Relaxed surfaces of Sc7SSi6 (Pmmn)

Miller indices refer to the conventional cell with roughly a = 3.7 Å, b = 3.9 Å, c = 34.8 Å. A slab's termination, or an adsorbate's site, needn't be the most stable one. Unless it was free, the lattice is the bulk crystal's, which may come from another functional.

A (101) slab (6 S, 42 Sc and 36 Si atoms), relaxed in r2SCAN:
84
Lattice="3.9542 0 0 0 35.0081 0 0 0 26.7871" pbc="T T F"
Si 0.989 4.585 7.353
Sc 2.966 6.423 7.723
Si 2.966 9.313 7.918
Sc 0.989 11.244 8.25
Si 0.989 14.171 8.401
Sc 2.966 16.116 8.725
Si 2.966 19.06 8.881
S 2.966 0.913 9.038
Sc 2.966 3.473 9.037
Sc 2.966 33.454 9.076
Sc 0.989 21.013 9.211
Si 0.989 23.964 9.381
Si 0.989 5.591 9.464
Sc 0.989 8.367 9.749
Sc 2.966 25.908 9.72
Si 2.966 28.833 9.946
Si 2.966 10.463 9.971
Sc 0.989 30.754 10.127
Sc 2.966 13.245 10.228
Si 0.989 15.345 10.448
S 0.989 33.297 10.63
Sc 0.989 18.134 10.706
Sc 0.989 0.897 10.78
Si 2.966 20.239 10.928
Si 0.989 3.741 11.063
Sc 2.966 23.034 11.197
Sc 2.966 5.952 11.359
Si 0.989 25.146 11.431
Si 2.966 8.693 11.672
Sc 0.989 27.944 11.723
Sc 0.989 10.863 11.894
Si 2.966 30.108 11.977
Si 0.989 13.593 12.162
Sc 2.966 32.962 12.313
Sc 2.966 15.753 12.373
S 2.966 0.553 12.618
Si 2.966 18.485 12.64
Sc 2.966 3.044 12.896
Sc 0.989 20.651 12.853
Si 0.989 5.147 13.116
Si 0.989 23.386 13.132
Sc 0.989 7.912 13.431
Sc 2.966 25.559 13.356
Si 2.966 10.085 13.655
Si 2.966 28.324 13.671
Sc 2.966 12.82 13.934
Sc 0.989 30.427 13.891
Si 0.989 14.986 14.147
S 0.989 32.918 14.169
Sc 0.989 17.718 14.414
Sc 0.989 0.509 14.474
Si 2.966 19.878 14.625
Si 0.989 3.363 14.81
Sc 2.966 22.608 14.894
Sc 2.966 5.527 15.064
Si 0.989 24.778 15.115
Si 2.966 8.325 15.356
Sc 0.989 27.519 15.428
Sc 0.989 10.437 15.59
Si 2.966 29.73 15.724
Si 0.989 13.232 15.859
Sc 2.966 32.574 16.008
Sc 2.966 15.337 16.082
S 2.966 0.175 16.157
Si 2.966 18.126 16.339
Sc 0.989 20.226 16.559
Sc 2.966 2.717 16.66
Si 0.989 4.638 16.841
Si 0.989 23.008 16.816
Sc 2.966 25.104 17.038
Sc 0.989 7.563 17.067
Si 2.966 27.88 17.323
Si 2.966 9.508 17.406
Sc 2.966 12.458 17.576
Sc 0.989 0.017 17.711
Sc 0.989 29.998 17.75
S 0.989 32.559 17.749
Si 0.989 14.411 17.906
Sc 0.989 17.355 18.062
Si 2.966 19.3 18.386
Sc 2.966 22.227 18.537
Si 0.989 24.158 18.87
Sc 0.989 27.048 19.064
Si 2.966 28.886 19.434
